Relaxed structures: C2/c Cu6Sn5(100) on Pm-3m TmAu(110)

1 cell of Cu6Sn5(100) on 4 of TmAu(110), with [010] along [001]; the film is strained by +1.0% and −3.0% in the plane and +1.1% along its normal. The learned potential PET-MAD placed the film on the substrate, for up to three pairs of terminations. DFT then relaxed up to 6 Å on each side of the interface, with the rest of the substrate held and the rest of the film rigid, and the same atoms of each slab alone.

The interface (20 Au, 36 Cu, 30 Sn and 20 Tm atoms), relaxed in r2SCAN+rVV10:
106
Lattice="7.0191 0 0 0 9.9265 0 0 0 40.96" pbc="T T F"
Tm 3.509 -0.001 6.651
Tm 7.018 -0.001 6.651
Tm 3.509 4.962 6.651
Tm 7.018 4.962 6.651
Au 1.75 2.479 6.96
Au 5.259 2.479 6.96
Au 1.75 7.443 6.96
Au 5.259 7.443 6.96
Au 1.754 4.957 9.145
Au 5.264 4.957 9.145
Au 1.754 9.92 9.145
Au 5.264 9.92 9.145
Tm 3.507 2.475 9.343
Tm 7.016 2.475 9.343
Tm 3.507 7.438 9.343
Tm 7.016 7.438 9.343
Tm 0 0 11.891
Tm 3.51 0 11.891
Au 1.755 2.482 11.891
Au 5.264 2.482 11.891
Tm 0 4.963 11.891
Tm 3.51 4.963 11.891
Au 1.755 7.445 11.891
Au 5.264 7.445 11.891
Tm 0.004 2.53 14.273
Tm 3.495 2.45 14.302
Tm 0.023 7.413 14.303
Tm 3.513 7.494 14.273
Au 1.951 4.95 14.381
Au 1.573 9.914 14.367
Au 5.064 4.932 14.507
Au 5.477 9.893 14.518
Au 5.367 2.369 16.55
Au 5.168 7.331 16.549
Tm 3.412 0.164 16.676
Au 1.557 2.508 16.694
Tm 0.103 5.126 16.676
Au 1.959 7.473 16.694
Tm 3.537 4.736 17.153
Tm 7 9.699 17.156
Cu 5.054 1.008 18.841
Cu 5.481 5.972 18.841
Sn 6.312 3.391 18.979
Sn 4.223 8.354 18.978
Sn 2.595 1.731 19.375
Sn 0.921 6.694 19.376
Cu 1.724 4.196 19.737
Cu 1.793 9.159 19.738
Sn 6.458 0.018 20.749
Sn 4.079 4.982 20.749
Cu 5.055 2.272 20.995
Cu 5.482 7.235 20.994
Cu 1.765 0.575 21.917
Cu 2.87 2.977 21.898
Cu 1.752 5.537 21.916
Cu 0.648 7.941 21.899
Sn 0.34 3.046 21.988
Sn 3.178 8.009 21.988
Sn 4.118 0.971 23.137
Cu 5.055 3.65 23.091
Sn 6.418 5.934 23.137
Cu 5.482 8.613 23.091
Cu 1.736 1.903 24.044
Cu 1.781 6.866 24.043
Sn 2.816 4.411 24.26
Sn 0.702 9.376 24.261
Sn 6.325 2.387 25.079
Sn 4.21 7.351 25.08
Cu 5.246 4.898 25.296
Cu 5.289 9.859 25.295
Sn 2.865 0.857 26.232
Sn 0.653 5.821 26.232
Cu 1.584 3.178 26.282
Cu 1.934 8.14 26.283
Cu 5.269 1.332 27.404
Sn 3.871 3.814 27.403
Cu 6.421 3.813 27.403
Cu 5.268 6.293 27.404
Cu 4.115 8.777 27.404
Sn 6.665 8.777 27.403
Cu 1.585 4.447 28.526
Cu 1.932 9.41 28.526
Sn 0.653 1.807 28.578
Sn 2.865 6.77 28.578
Cu 5.295 2.707 29.497
Cu 5.24 7.67 29.497
Sn 4.193 0.29 29.741
Sn 6.343 5.253 29.739
Sn 2.876 3.193 30.481
Sn 0.642 8.157 30.482
Cu 1.768 0.728 30.752
Cu 1.746 5.69 30.753
Cu 5.154 4.019 31.665
Cu 5.385 8.982 31.666
Sn 6.458 1.767 31.786
Sn 4.079 6.731 31.788
Cu 1.933 2.204 32.792
Cu 2.956 4.551 32.779
Cu 1.588 7.168 32.791
Cu 0.561 9.517 32.776
Sn 0.445 4.662 33.009
Sn 3.071 9.622 33.011
Cu 5.417 0.383 33.776
Cu 5.12 5.347 33.776
Sn 4.358 2.752 34.094
Sn 6.185 7.715 34.095

The strained slab of C2/c Cu6Sn5(100) alone (36 Cu and 30 Sn atoms), relaxed in r2SCAN+rVV10:
66
Lattice="7.0191 0 0 0 9.9265 0 0 0 28.8" pbc="T T F"
Sn 6.136 3.072 6.688
Sn 4.399 8.033 6.688
Cu 4.528 0.733 7.111
Cu 6.005 5.699 7.107
Sn 2.36 2.063 7.383
Sn 1.155 7.027 7.383
Cu 1.302 4.435 7.765
Cu 2.216 9.398 7.765
Sn 6.536 0.025 8.53
Sn 4.005 4.988 8.534
Cu 4.954 2.319 8.97
Cu 5.586 7.284 8.969
Cu 1.737 0.729 9.887
Sn 0.26 3.137 9.869
Cu 1.781 5.693 9.885
Sn 3.26 8.1 9.869
Cu 2.825 3.116 9.983
Cu 0.695 8.081 9.983
Sn 4.137 1.049 11.119
Cu 5.041 3.718 11.092
Sn 6.401 6.013 11.119
Cu 5.498 8.681 11.093
Cu 1.738 2.005 12.038
Cu 1.782 6.967 12.037
Sn 2.817 4.513 12.253
Sn 0.703 9.478 12.254
Sn 6.326 2.489 13.072
Sn 4.211 7.452 13.074
Cu 5.29 0.034 13.289
Cu 5.247 4.999 13.289
Sn 2.867 0.959 14.226
Sn 0.654 5.923 14.226
Cu 1.585 3.28 14.276
Cu 1.935 8.242 14.277
Cu 5.27 1.434 15.398
Sn 3.872 3.916 15.397
Cu 6.422 3.915 15.397
Cu 5.269 6.394 15.398
Cu 4.116 8.879 15.398
Sn 6.666 8.879 15.397
Cu 1.586 4.549 16.519
Cu 1.933 9.511 16.52
Sn 0.654 1.909 16.572
Sn 2.866 6.872 16.571
Cu 5.297 2.808 17.49
Cu 5.241 7.772 17.491
Sn 4.194 0.391 17.734
Sn 6.344 5.355 17.732
Sn 2.877 3.294 18.475
Sn 0.643 8.258 18.476
Cu 1.77 0.829 18.746
Cu 1.747 5.792 18.746
Cu 5.155 4.12 19.658
Cu 5.387 9.083 19.66
Sn 6.459 1.868 19.78
Sn 4.08 6.832 19.782
Cu 1.934 2.306 20.786
Cu 2.957 4.653 20.773
Cu 1.589 7.27 20.785
Cu 0.562 9.619 20.77
Sn 0.446 4.763 21.003
Sn 3.072 9.724 21.005
Cu 5.418 0.485 21.769
Cu 5.121 5.449 21.77
Sn 4.359 2.854 22.088
Sn 6.186 7.816 22.089

The interface (20 Au, 36 Cu, 30 Sn and 20 Tm atoms), relaxed in r2SCAN+rVV10:
106
Lattice="7.0191 0 0 0 9.9265 0 0 0 40.96" pbc="T T F"
Tm 3.509 -0.001 6.63
Tm 7.018 -0.001 6.63
Tm 3.509 4.962 6.63
Tm 7.018 4.962 6.63
Au 1.75 2.479 6.94
Au 5.259 2.479 6.94
Au 1.75 7.443 6.94
Au 5.259 7.443 6.94
Au 1.754 4.957 9.124
Au 5.264 4.957 9.124
Au 1.754 9.92 9.124
Au 5.264 9.92 9.124
Tm 3.507 2.475 9.322
Tm 7.016 2.475 9.322
Tm 3.507 7.438 9.322
Tm 7.016 7.438 9.322
Tm 0 0 11.871
Tm 3.51 0 11.871
Au 1.755 2.482 11.871
Au 5.264 2.482 11.871
Tm 0 4.963 11.871
Tm 3.51 4.963 11.871
Au 1.755 7.445 11.871
Au 5.264 7.445 11.871
Tm 3.496 2.535 14.249
Tm 0.006 7.498 14.249
Tm 6.984 2.456 14.281
Au 5.428 4.963 14.349
Tm 3.536 7.42 14.28
Au 5.084 9.925 14.367
Au 1.548 4.935 14.508
Au 1.947 9.901 14.495
Au 1.804 2.312 16.51
Au 1.699 7.277 16.51
Tm 6.921 0.156 16.688
Au 5.058 2.491 16.657
Tm 3.603 5.12 16.686
Au 5.465 7.453 16.659
Tm 0.015 4.742 17.143
Tm 3.486 9.704 17.14
Cu 1.554 0.938 18.912
Sn 2.785 3.252 18.876
Cu 1.95 5.9 18.912
Sn 0.72 8.216 18.877
Sn 6.119 1.824 19.409
Sn 4.404 6.787 19.408
Cu 5.114 4.222 19.71
Cu 5.408 9.186 19.707
Sn 0.368 4.808 20.784
Sn 3.135 9.771 20.784
Cu 1.674 2.267 21.038
Cu 2.984 4.936 21.014
Cu 1.83 7.23 21.038
Cu 0.519 9.9 21.013
Cu 5.359 0.52 22.036
Cu 5.163 5.484 22.036
Sn 4.167 2.847 22.078
Sn 6.356 7.811 22.078
Cu 1.712 3.77 23.009
Cu 1.792 8.733 23.008
Sn 0.657 1.292 23.298
Sn 2.847 6.255 23.297
Sn 6.318 4.224 24.044
Sn 4.204 9.188 24.046
Cu 5.283 1.77 24.261
Cu 5.239 6.735 24.261
Cu 1.928 0.051 25.248
Sn 2.859 2.695 25.198
Cu 1.577 5.016 25.248
Sn 0.646 7.659 25.197
Cu 4.109 0.688 26.37
Sn 6.659 0.688 26.369
Cu 5.262 3.17 26.37
Sn 3.864 5.652 26.369
Cu 6.414 5.651 26.369
Cu 5.261 8.13 26.37
Cu 1.925 1.321 27.492
Sn 0.646 3.644 27.544
Cu 1.578 6.285 27.491
Sn 2.858 8.608 27.543
Cu 5.239 4.567 28.479
Cu 5.284 9.53 28.478
Sn 4.205 2.114 28.695
Sn 6.319 7.075 28.694
Sn 0.672 0.072 29.484
Sn 2.832 5.035 29.482
Cu 1.811 2.559 29.701
Cu 1.692 7.521 29.701
Cu 5.396 0.877 30.713
Sn 6.439 3.565 30.668
Cu 5.126 5.839 30.712
Sn 4.088 8.529 30.669
Cu 0.628 1.478 31.71
Cu 1.878 3.98 31.75
Cu 2.877 6.441 31.71
Cu 1.626 8.941 31.747
Sn 3.202 1.607 32.083
Sn 0.305 6.566 32.082
Cu 5.61 2.246 32.875
Cu 4.919 7.208 32.874
Sn 4.378 4.536 33.154
Sn 6.147 9.498 33.153
Cu 1.58 0.396 33.793
Cu 1.928 5.36 33.796
Sn 0.922 2.946 34.121
Sn 2.587 7.912 34.12

The strained slab of C2/c Cu6Sn5(100) alone (36 Cu and 30 Sn atoms), relaxed in r2SCAN+rVV10:
66
Lattice="7.0191 0 0 0 9.9265 0 0 0 28.8" pbc="T T F"
Sn 2.523 3.482 6.629
Sn 0.985 8.445 6.629
Cu 1.567 1.079 6.979
Cu 1.943 6.042 6.977
Sn 6.155 1.888 7.549
Sn 4.373 6.851 7.549
Cu 4.911 4.167 7.92
Cu 5.617 9.13 7.92
Sn 0.311 4.868 8.661
Sn 3.197 9.827 8.662
Cu 1.626 2.444 9.03
Cu 1.88 7.404 9.031
Cu 2.881 4.96 9.075
Cu 0.626 9.925 9.075
Cu 5.39 0.611 10.049
Cu 5.137 5.575 10.049
Sn 4.079 2.876 10.123
Sn 6.448 7.841 10.125
Cu 1.683 3.861 11.068
Cu 1.827 8.825 11.066
Sn 0.675 1.382 11.315
Sn 2.834 6.345 11.314
Sn 6.321 4.307 12.073
Sn 4.206 9.271 12.074
Cu 5.285 1.852 12.289
Cu 5.242 6.817 12.29
Sn 2.861 2.777 13.226
Sn 0.649 7.741 13.226
Cu 1.93 0.134 13.277
Cu 1.58 5.098 13.276
Cu 4.111 0.77 14.398
Sn 6.661 0.77 14.397
Cu 5.265 3.252 14.398
Sn 3.867 5.734 14.397
Cu 6.417 5.733 14.397
Cu 5.264 8.213 14.398
Cu 1.928 1.403 15.52
Cu 1.581 6.367 15.52
Sn 0.649 3.727 15.572
Sn 2.861 8.69 15.572
Cu 5.242 4.65 16.507
Cu 5.286 9.612 16.506
Sn 4.207 2.196 16.724
Sn 6.322 7.157 16.723
Sn 0.675 0.154 17.512
Sn 2.834 5.117 17.511
Cu 1.814 2.641 17.729
Cu 1.694 7.604 17.73
Cu 5.399 0.96 18.742
Sn 6.442 3.648 18.696
Cu 5.129 5.921 18.741
Sn 4.091 8.611 18.697
Cu 0.631 1.56 19.738
Cu 2.88 6.523 19.738
Cu 1.881 4.062 19.778
Cu 1.629 9.023 19.776
Sn 3.204 1.689 20.112
Sn 0.307 6.648 20.111
Cu 5.612 2.329 20.904
Cu 4.921 7.291 20.902
Sn 4.381 4.618 21.183
Sn 6.149 9.581 21.181
Cu 1.582 0.478 21.821
Cu 1.931 5.443 21.824
Sn 0.925 3.029 22.149
Sn 2.589 7.995 22.148

The interface (20 Au, 36 Cu, 30 Sn and 20 Tm atoms), relaxed in r2SCAN+rVV10:
106
Lattice="7.0191 0 0 0 9.9265 0 0 0 40.96" pbc="T T F"
Tm 3.509 -0.001 6.745
Tm 7.018 -0.001 6.745
Tm 3.509 4.962 6.745
Tm 7.018 4.962 6.745
Au 1.75 2.479 7.054
Au 5.259 2.479 7.054
Au 1.75 7.443 7.054
Au 5.259 7.443 7.054
Au 1.754 4.957 9.239
Au 5.264 4.957 9.239
Au 1.754 9.92 9.239
Au 5.264 9.92 9.239
Tm 3.507 2.475 9.437
Tm 7.016 2.475 9.437
Tm 3.507 7.438 9.437
Tm 7.016 7.438 9.437
Tm 0 0 11.985
Tm 3.51 0 11.985
Au 1.755 2.482 11.985
Au 5.264 2.482 11.985
Tm 0 4.963 11.985
Tm 3.51 4.963 11.985
Au 1.755 7.445 11.985
Au 5.264 7.445 11.985
Au 1.763 4.949 14.25
Tm 6.971 7.479 14.301
Au 1.724 9.903 14.334
Tm 3.524 2.524 14.4
Au 5.328 0.013 14.516
Tm 0.096 2.474 14.483
Tm 3.398 7.415 14.522
Au 5.242 4.944 14.569
Au 5.265 7.301 16.617
Au 5.403 2.305 16.652
Tm 3.445 0.239 16.821
Tm 0.342 5.342 16.786
Tm 0.117 9.588 17.066
Au 1.598 2.566 17.216
Tm 3.691 4.689 17.175
Au 2.266 7.464 17.416
Sn 6.448 3.49 18.945
Cu 5.522 0.91 18.963
Cu 5.438 5.887 18.974
Sn 4.519 8.455 19.03
Cu 1.983 9.187 19.631
Sn 3.244 1.826 19.651
Cu 1.929 4.192 19.686
Sn 0.691 6.734 19.75
Cu 0.753 1.448 19.841
Cu 3.194 6.394 19.9
Cu 5.616 2.15 21.119
Sn 4.307 4.442 21.089
Cu 5.368 7.104 21.149
Sn 6.675 9.428 21.094
Cu 2.042 0.501 21.937
Cu 1.928 5.451 21.971
Sn 0.949 2.974 22.156
Sn 3.013 7.951 22.166
Sn 4.411 0.91 23.046
Sn 6.579 5.866 23.06
Cu 5.508 3.43 23.26
Cu 5.483 8.4 23.266
Cu 2.159 1.717 24.216
Sn 3.09 4.361 24.166
Cu 1.808 6.682 24.216
Sn 0.877 9.325 24.165
Cu 4.34 2.354 25.338
Sn 6.889 2.354 25.337
Cu 5.493 4.836 25.338
Sn 4.095 7.318 25.337
Cu 6.645 7.317 25.337
Cu 5.492 9.796 25.338
Sn 3.089 0.347 26.511
Cu 2.156 2.987 26.46
Sn 0.877 5.311 26.512
Cu 1.809 7.951 26.459
Cu 5.515 1.269 27.446
Cu 5.47 6.234 27.447
Sn 4.436 3.78 27.663
Sn 6.55 8.741 27.662
Sn 0.925 1.754 28.483
Sn 3.039 6.717 28.482
Cu 2.004 4.262 28.698
Cu 1.961 9.228 28.698
Sn 4.343 0.287 29.619
Cu 5.732 2.568 29.645
Sn 6.645 5.252 29.617
Cu 5.254 7.532 29.643
Cu 0.932 3.183 30.739
Cu 3.032 8.143 30.74
Cu 1.927 0.62 30.832
Cu 2.038 5.58 30.831
Sn 3.5 3.154 30.889
Sn 0.466 8.125 30.89
Cu 5.827 3.961 31.776
Cu 5.158 8.922 31.78
Sn 6.74 1.338 32.21
Sn 4.252 6.295 32.199
Cu 2.413 1.849 32.962
Cu 1.561 6.812 32.954
Sn 1.392 4.22 33.288
Sn 2.569 9.184 33.289
Cu 4.773 0.55 33.667
Cu 6.209 5.51 33.672
Sn 4.605 3.161 34.021
Sn 6.375 8.118 34.019

The strained slab of C2/c Cu6Sn5(100) alone (36 Cu and 30 Sn atoms), relaxed in r2SCAN+rVV10:
66
Lattice="7.0191 0 0 0 9.9265 0 0 0 28.8" pbc="T T F"
Sn 6.347 3.449 6.685
Sn 4.69 8.412 6.685
Cu 5.635 0.889 7.059
Cu 5.402 5.852 7.059
Sn 3.31 1.694 7.67
Sn 0.709 6.657 7.671
Cu 0.802 1.737 8.023
Cu 1.826 4.076 8.034
Cu 3.216 6.7 8.023
Cu 2.192 9.038 8.034
Sn 4.327 4.523 9.041
Sn 6.711 9.486 9.04
Cu 5.617 2.244 9.156
Cu 5.42 7.208 9.155
Cu 2.034 0.616 10.034
Cu 1.984 5.579 10.035
Sn 0.89 3.083 10.346
Sn 3.129 8.047 10.345
Sn 4.449 1.015 11.08
Sn 6.589 5.978 11.079
Cu 5.475 3.566 11.314
Cu 5.562 8.53 11.314
Sn 3.115 4.455 12.236
Sn 0.903 9.419 12.236
Cu 2.184 1.812 12.286
Cu 1.834 6.776 12.286
Cu 4.365 2.448 13.408
Sn 6.915 2.449 13.407
Cu 5.519 4.93 13.408
Sn 4.121 7.412 13.407
Cu 6.671 7.411 13.407
Cu 5.518 9.891 13.408
Cu 2.182 3.081 14.53
Cu 1.835 8.045 14.529
Sn 3.115 0.442 14.581
Sn 0.903 5.405 14.582
Cu 5.54 1.363 15.516
Cu 5.496 6.328 15.517
Sn 4.461 3.874 15.733
Sn 6.576 8.835 15.732
Sn 0.951 1.849 16.553
Sn 3.065 6.811 16.552
Cu 2.03 4.356 16.768
Cu 1.986 9.322 16.768
Sn 4.368 0.381 17.69
Cu 5.758 2.662 17.715
Sn 6.671 5.346 17.687
Cu 5.279 7.626 17.713
Cu 0.958 3.277 18.809
Cu 3.058 8.237 18.81
Cu 1.953 0.714 18.903
Cu 2.064 5.675 18.901
Sn 3.525 3.248 18.959
Sn 0.492 8.219 18.96
Cu 5.852 4.056 19.847
Cu 5.183 9.016 19.85
Sn 6.766 1.433 20.28
Sn 4.277 6.39 20.269
Cu 2.438 1.943 21.032
Cu 1.587 6.907 21.024
Sn 1.418 4.314 21.358
Sn 2.594 9.279 21.359
Cu 4.798 0.645 21.737
Cu 6.234 5.604 21.742
Sn 4.631 3.255 22.091
Sn 6.401 8.212 22.089
